Relaxed structures from a DFT study of an O vacancy near the interface of amorphous HfO2 on amorphous InGaZn4O7

They can include metastable forms and reference structures, such as a clean host or a free molecule. Learned potentials proposed many of the starting structures, and made any amorphous part.

A periodic cell (Ga22Hf80In22O313Zn88), relaxed in HSE06:
525
Lattice="11 11 0 -11 11 0 0 0 26.5684" pbc="T T T"
O -6.609 8.612 0.116
O 4.385 8.616 0.128
O -0.058 7.111 0.54
O -0.055 18.108 0.544
O 2.951 17.476 0.642
O 2.946 6.481 0.651
In 1.474 2.505 0.852
O -4.224 8.964 0.903
O 6.776 8.963 0.902
O -1.282 9.495 0.871
In 1.475 13.505 0.853
O -1.283 20.492 0.874
Zn -3.656 7.098 1.1
Zn 0.168 10.781 1.056
Zn -3.654 18.096 1.108
Zn 0.165 21.78 1.053
O -4.83 5.544 1.31
O -4.83 16.542 1.317
Zn -8.135 8.371 1.422
Zn 2.861 8.372 1.434
Zn -5.092 12.787 1.412
Zn 5.908 12.784 1.409
O 1.29 4.469 1.463
O -9.132 9.966 1.498
O 1.861 9.963 1.524
O -5.837 10.975 1.503
O 5.159 10.973 1.511
O 1.293 15.47 1.462
In -3.013 10.504 1.559
In 7.988 10.502 1.562
O -0.124 1.576 2.02
Zn 4.422 6.032 1.962
O -0.125 12.58 2.024
Zn 4.423 17.031 1.959
Zn -0.823 7.918 2.176
Zn -7.673 11.068 2.167
Zn 3.325 11.066 2.181
Zn -0.825 18.912 2.181
O -3.171 12.424 2.282
O 7.829 12.421 2.288
Zn 5.544 9.15 2.489
Zn -5.46 9.155 2.49
O -8.366 12.871 2.475
O 2.632 12.871 2.478
O -5.587 14.219 2.587
O 5.409 14.222 2.575
O -2.095 4.112 2.679
Zn -4.077 4.364 2.693
O -2.099 15.114 2.699
Zn -4.079 15.369 2.708
Ga -1.688 2.353 2.762
O -2.56 7.231 2.775
Ga -1.69 13.354 2.768
O -2.562 18.232 2.785
O -6.764 7.815 2.861
O 4.241 7.814 2.868
Zn 1.489 5.173 3.207
Zn 1.487 16.172 3.206
O 3.468 5.428 3.614
O -3.942 9.95 3.565
O 7.059 9.945 3.563
O 3.469 16.427 3.609
Zn 0.997 1.85 3.723
O 0.127 6.503 3.657
Zn 0.995 12.85 3.728
In -7.248 14.214 3.733
In 3.753 14.214 3.73
O 0.126 17.502 3.662
O -0.733 9.166 3.919
O -0.729 20.166 3.921
O -7 10.585 4.015
O 3.995 10.582 4.028
In -1.942 5.691 4.118
In -1.946 16.697 4.136
O 1.744 3.534 4.433
Zn -2.782 8.648 4.396
Zn 8.222 8.657 4.418
Zn -5.201 11.227 4.397
Zn 5.801 11.222 4.391
O 1.745 14.535 4.435
O -1.022 1.879 4.498
O -1.028 12.876 4.503
O -3.894 4.873 4.611
Ga 3.648 7.064 4.586
O 2.201 8.345 4.6
O -3.902 15.881 4.629
Ga 3.641 18.064 4.583
O 2.201 19.354 4.597
Zn -0.853 10.936 4.73
Zn 10.145 10.941 4.723
Ga 0.411 7.947 4.774
Ga 0.413 18.947 4.777
O -5.971 13.083 5.045
O 5.032 13.079 5.034
O -9.708 11.307 5.101
O 1.286 11.303 5.109
Ga -8.248 10.035 5.174
Ga 2.745 10.028 5.183
Zn -4.624 14.373 5.508
Zn 6.383 14.365 5.497
O -2.708 7.185 5.661
O -5.93 7.403 5.685
O 5.066 7.394 5.702
O -2.703 18.187 5.678
Zn 1.061 4.681 5.916
O -0.941 4.957 5.856
Zn 1.061 15.682 5.917
O -0.941 15.959 5.87
Zn -1.415 3.059 6.099
Zn -4.463 6.148 6.066
O -2.075 10.436 6.137
O 8.909 10.435 6.116
Zn -1.416 14.06 6.104
Zn -4.458 17.152 6.096
O 2.381 6.078 6.297
O 2.387 17.089 6.273
O 6.035 10.849 6.378
O -4.965 10.862 6.386
O 0.087 7.932 6.575
O 0.09 18.93 6.578
Ga 1.204 1.345 6.657
Ga 1.204 12.342 6.666
O 7.791 13.43 6.737
Zn -5.618 8.99 6.755
Zn 5.377 8.99 6.76
Zn -6.308 12.314 6.778
Zn 4.691 12.296 6.762
O -3.215 13.432 6.751
O 0.482 2.989 6.927
O -7.669 9.517 6.882
O 3.313 9.502 6.891
O 0.477 13.985 6.926
O -5.621 15.523 6.907
O 5.397 15.537 6.881
Ga -3.296 11.521 6.96
Ga 7.696 11.521 6.965
In -1.522 6.567 7.318
In -1.517 17.565 7.343
Zn -0.795 9.57 7.376
O -8.129 12.134 7.412
O 2.873 12.121 7.414
Zn -0.812 20.571 7.352
Zn 3.72 5.3 7.5
Zn 3.727 16.292 7.464
Zn 1.991 7.642 7.566
Zn 2.005 18.651 7.555
O 0.136 0.29 7.722
O 0.146 11.291 7.742
O -3.333 5.533 7.997
O -3.347 16.531 8.005
O 6.359 8.337 8.364
O -4.635 8.355 8.366
In -4.4 14.671 8.438
In 6.61 14.672 8.423
Ga -8.31 10.46 8.471
Ga 2.678 10.451 8.477
O -5.738 13.032 8.511
O 5.284 13.036 8.463
Zn 0.664 3.893 8.723
O -0.303 5.576 8.733
Zn 0.675 14.894 8.722
O -1.608 19.407 8.737
O -1.594 8.394 8.755
O 1.475 9.079 8.847
O -3.287 11.274 8.768
O 7.737 11.279 8.767
O 2.648 15.132 8.842
O -0.311 16.565 8.765
O 3.526 17.891 8.844
O 1.492 20.089 8.827
O 2.631 4.143 8.912
O 3.502 6.886 8.869
Zn -7.66 13.351 9.221
Zn 3.356 13.355 9.197
Ga 0.275 0.922 9.452
Zn 4.651 8.343 9.459
Zn -6.35 8.357 9.468
Ga 0.275 11.93 9.472
In -4.232 6.47 9.607
O 4.205 10.232 9.601
O -6.784 10.253 9.603
Zn -5.243 11.548 9.635
In -4.218 17.463 9.633
Zn 5.685 11.635 9.731
O -0.278 2.592 9.817
In -3.283 9.354 9.804
In 7.695 9.371 9.79
O -8.927 11.767 9.84
O 2.075 11.772 9.849
O -0.266 13.605 9.838
O -5.619 15.906 10.049
O 5.402 15.894 10.021
In -0.056 8.941 10.293
In -0.063 19.947 10.251
O -0.861 10.878 10.402
O 10.155 10.876 10.404
Zn 8.27 12.357 10.431
O -3.613 14.13 10.418
O 7.392 14.127 10.405
In 3.356 16.495 10.418
In 3.33 5.5 10.462
Ga -0.716 5.921 10.463
Zn -2.723 12.363 10.452
Ga -0.662 16.91 10.518
O -2.557 6.125 10.886
O -4.94 7.976 10.862
O 6.069 7.985 10.864
O -2.536 17.116 10.902
O 4.217 12.974 10.972
O 0.54 18.171 11.028
O 0.515 7.129 11.079
O -4.075 10.99 11.107
O 6.911 10.986 11.103
O -6.903 13.083 11.05
Zn -5.414 14.348 11.369
Zn 5.588 14.361 11.374
O -2.066 8.873 11.491
In 3.342 10.932 11.522
In -7.662 10.96 11.541
O -2.08 19.875 11.48
Zn -2.569 4.274 11.641
Zn -2.54 15.262 11.647
O -0.571 4.556 11.715
Zn -0.228 2.626 11.772
Zn -0.181 13.663 11.794
O -0.552 15.574 11.782
O 1.604 9.786 11.932
O 2.467 15.446 11.948
O -9.38 9.792 11.957
O 2.311 4.599 12.079
O 3.719 6.906 12.077
O 3.693 17.89 12.082
Zn 2.054 7.933 12.166
Zn -1.581 10.628 12.244
Zn 9.431 10.613 12.239
Zn 2.001 18.897 12.183
O -1.896 12.618 12.31
O 9.09 12.598 12.297
Zn 2.825 13.588 12.384
Zn -8.242 13.663 12.398
Zn -2.704 7.392 12.55
Zn -2.684 18.387 12.537
Ga -5.852 7.933 12.568
Ga 5.177 7.942 12.566
O -6.273 9.729 12.588
O 4.719 9.727 12.611
O 1.031 1.829 12.967
Zn -4.627 10.788 12.952
Zn 6.377 10.79 12.951
O 1.049 12.802 12.97
Zn 0.546 5.451 13.083
O -5.853 15.009 13.178
O 5.14 14.979 13.186
O -4.467 7.03 13.423
O 6.555 7.036 13.429
O 3.745 11.96 13.415
O -7.253 11.934 13.46
Zn 0.309 16.248 13.515
O -2.827 4.105 13.563
Zn 3.472 5.097 13.635
O -2.803 15.119 13.588
Zn 3.388 16.092 13.569
Zn -9.948 10.842 13.681
Zn 1.05 10.845 13.674
O 1.389 7.12 13.784
O -4.439 12.625 13.804
O 6.556 12.607 13.806
O 1.364 18.083 13.809
O -1.454 6.663 13.889
O -0.8 9.978 13.882
Ga -2.712 13.284 13.878
Ga 8.277 13.275 13.863
Zn -4.511 16.101 13.947
O -1.462 17.635 13.927
O -0.807 20.96 13.885
Zn -4.532 5.087 13.977
Zn -0.259 8.122 14.341
O -3.825 9.593 14.289
O 7.152 9.596 14.312
Zn -0.248 19.116 14.349
O 2.951 3.19 14.404
O 2.931 14.165 14.447
O -0.082 4.261 14.637
Zn -6.931 10.254 14.609
Zn 4.073 10.269 14.609
O -6.488 8.209 14.738
O 4.511 8.202 14.743
Hf -6.189 13.237 14.683
Hf 4.816 13.247 14.678
O -8.819 9.716 14.901
O 2.186 9.727 14.893
Hf 1.124 2.679 14.973
Hf 1.113 13.678 14.955
O 9.304 12.532 15.193
O -1.651 12.589 15.213
Hf -1.731 5.26 15.352
O 3.086 5.753 15.446
Hf 2.573 7.714 15.429
Hf -2.254 10.325 15.382
Hf 8.743 10.332 15.384
Hf -1.835 16.311 15.43
O 3.125 16.748 15.421
Hf 2.568 18.7 15.416
Hf -4.497 7.853 15.523
Hf 6.488 7.88 15.538
O -3.74 5.901 15.61
O -10.026 11.846 15.584
O 1.001 11.868 15.576
O -3.767 16.909 15.631
O -6.234 11.697 16.026
O 4.764 11.682 16.006
O 5.091 14.761 16.047
O -2.523 8.362 16.115
O -5.922 14.771 16.056
O -2.525 19.339 16.114
O -2.821 3.769 16.239
O 0.644 7.946 16.162
O 0.643 18.946 16.184
O -2.845 14.769 16.258
O -3.467 11.482 16.525
O -0.737 10.006 16.617
O 7.532 11.465 16.557
O -0.755 21 16.63
O 1.801 3.308 16.802
O 1.703 14.377 16.77
Hf -9.691 10.274 16.863
Hf 1.314 10.284 16.867
O -5.609 6.583 17.016
O 5.366 6.578 17.032
O -5.123 9.113 17.008
O 5.867 9.11 17.024
Hf 3.353 4.621 17.124
O -1.19 6.036 17.134
Hf 3.348 15.619 17.098
O -8.102 8.771 17.193
O 2.893 8.778 17.196
Hf 8.714 13.079 17.23
O -1.2 17.032 17.161
Hf -2.295 13.071 17.253
Hf -4.423 4.723 17.373
Hf -4.453 15.71 17.41
Hf -0.899 8.042 17.471
Hf -0.9 19.053 17.486
Hf -5.157 11.075 17.662
Hf 5.837 11.079 17.669
O -0.77 3.513 18.059
O -9.073 11.705 18.072
O 1.929 11.735 18.056
O -0.804 14.512 18.083
Hf -6.529 7.933 18.178
Hf 4.456 7.927 18.201
O -0.867 1.039 18.3
O 2.954 6.224 18.31
O -0.859 12.033 18.292
O 7.226 13.866 18.335
O 2.957 17.217 18.285
O -3.782 13.878 18.355
Hf 0.887 2.303 18.51
Hf 0.873 13.32 18.507
O -6.151 15.264 18.511
O 4.855 15.269 18.483
O 0.327 9.406 18.645
O -3.334 5.811 18.745
O 0.312 20.411 18.655
O -3.351 16.811 18.754
O -2.256 8.673 18.916
O -2.265 19.671 18.924
O -6.267 9.883 18.963
O 4.719 9.885 18.968
O -3.5 11.317 18.986
O 7.48 11.291 19.017
O 2.299 3.798 19.201
Hf -1.467 5.095 19.187
O -5.926 12.486 19.214
O 5.073 12.486 19.204
O 2.304 14.795 19.173
Hf -1.491 16.091 19.216
O 0.297 6.875 19.335
O 0.303 17.884 19.34
Hf -1.649 10.608 19.571
Hf 9.348 10.61 19.573
O -5.374 7.429 19.83
O 5.623 7.435 19.843
Hf 1.836 5.676 20.076
Hf -6.843 14.218 20.098
Hf 4.169 14.226 20.072
Hf 1.841 16.68 20.057
Hf -3.349 7.687 20.289
Hf 7.646 7.7 20.305
Hf -3.818 12.982 20.333
Hf 7.191 12.983 20.322
O -2.363 3.628 20.38
Hf 1.057 8.764 20.371
O -2.38 14.638 20.407
Hf 1.055 19.759 20.373
O 0.619 1.992 20.517
O 0.613 13 20.512
O 2.752 7.57 20.608
O -8.617 10.3 20.563
O 2.38 10.31 20.558
Hf -6.662 10.963 20.552
Hf 4.338 10.971 20.555
O 2.754 18.561 20.597
O -0.067 4.675 20.72
O -0.071 15.675 20.722
O -2.031 12.123 20.844
O -2.025 6.401 20.92
O 8.969 12.119 20.852
O -2.029 17.409 20.929
O -0.137 10.338 21.051
O -5.132 14.408 21.113
O 5.875 14.411 21.098
O -0.136 21.334 21.059
O 3.543 4.98 21.185
O -7.687 12.653 21.184
O 3.31 12.666 21.169
O 3.539 15.975 21.171
O -2.663 9.514 21.279
O 8.337 9.514 21.29
O -4.855 11.503 21.421
O 6.139 11.515 21.429
Hf -0.997 2.73 21.566
Hf -1 13.73 21.573
Hf -6.321 7.389 21.664
Hf 4.677 7.394 21.676
Hf -9.436 11.698 21.838
Hf 1.566 11.711 21.83
O -6.301 9.441 21.893
O 4.691 9.449 21.9
O -0.062 7.987 22.063
O -0.061 18.987 22.07
O -4.3 7.98 22.153
O 6.693 7.991 22.166
O 1.388 5.948 22.306
O 1.389 16.947 22.302
Hf -0.788 5.888 22.451
Hf -0.786 16.891 22.458
O -5.281 5.882 22.631
O 5.724 5.887 22.639
Hf -4.418 10.032 22.715
Hf 6.57 10.046 22.726
O -3.18 13.521 22.665
O 7.824 13.527 22.661
Hf -1.132 9.857 22.843
Hf -1.137 20.858 22.847
O -0.168 1.157 22.942
O -0.168 12.16 22.938
O 1.726 3.274 22.984
O -9.367 9.72 23.004
O 1.624 9.723 22.996
O 1.721 14.269 22.978
Hf -4.474 15.072 22.967
Hf 6.523 15.068 22.959
Hf 2.947 4.697 23.141
Hf 2.943 15.692 23.128
O -0.716 3.942 23.185
O -0.718 14.943 23.19
O 3.545 18.267 23.349
O -2.742 5.49 23.417
O 3.541 7.264 23.356
O -2.742 16.492 23.425
Hf 1.513 7.712 23.462
Hf 1.517 18.71 23.464
O -2.73 10.883 23.553
O 8.266 10.883 23.561
O -6.392 14.491 23.633
O 4.605 14.486 23.625
O -2.183 8.274 23.785
O -8.654 11.997 23.778
O 2.351 11.997 23.771
O -2.183 19.272 23.792
Hf -3.901 7.073 24.09
Hf -3.903 18.076 24.098
O -5.281 11.591 24.226
O 5.718 11.589 24.227
Hf 0.533 2.467 24.49
O -0.057 6.722 24.468
O -4.957 8.887 24.491
O 6.035 8.887 24.501
Hf 0.531 13.469 24.492
O -0.055 17.718 24.471
Hf -3.258 12.506 24.642
Hf 7.742 12.511 24.646
O -0.221 9.657 24.724
O -0.221 20.655 24.727
Hf -6.951 12.887 24.848
Hf 4.048 12.887 24.846
Zn -1.871 4.139 24.879
O 2.445 5.68 24.865
Zn -1.872 15.139 24.886
O 2.446 16.676 24.854
Hf -9.165 10.433 24.992
Hf 1.833 10.436 24.984
O -3.829 14.579 24.958
O 7.171 14.581 24.953
O -1.471 2.101 25.094
O -1.47 13.1 25.093
O -5.414 6.117 25.243
O 5.582 6.12 25.252
O 2.146 8.42 25.271
O 2.144 19.413 25.275
Hf -7.103 7.16 25.459
Hf 3.894 7.165 25.468
O 2.389 2.896 25.602
Hf -1.16 8.094 25.637
O 2.387 13.895 25.601
Hf -1.158 19.092 25.641
O -0.023 4.107 25.727
O -7.341 11.023 25.744
O 3.655 11.024 25.744
O -0.022 15.106 25.73
O -2.816 6.99 25.898
O -2.815 17.989 25.906
O 0.809 0.874 26.044
O 0.81 11.873 26.045
Hf -5.447 10.181 26.055
Hf 5.549 10.183 26.062
O -3.722 11.382 26.304
O 7.272 11.389 26.31
Zn -5.1 15.402 26.259
Zn 5.9 15.401 26.254
Hf 1.081 5.633 26.403
O -5.893 13.599 26.365
O 5.109 13.598 26.36
Hf 1.086 16.634 26.399
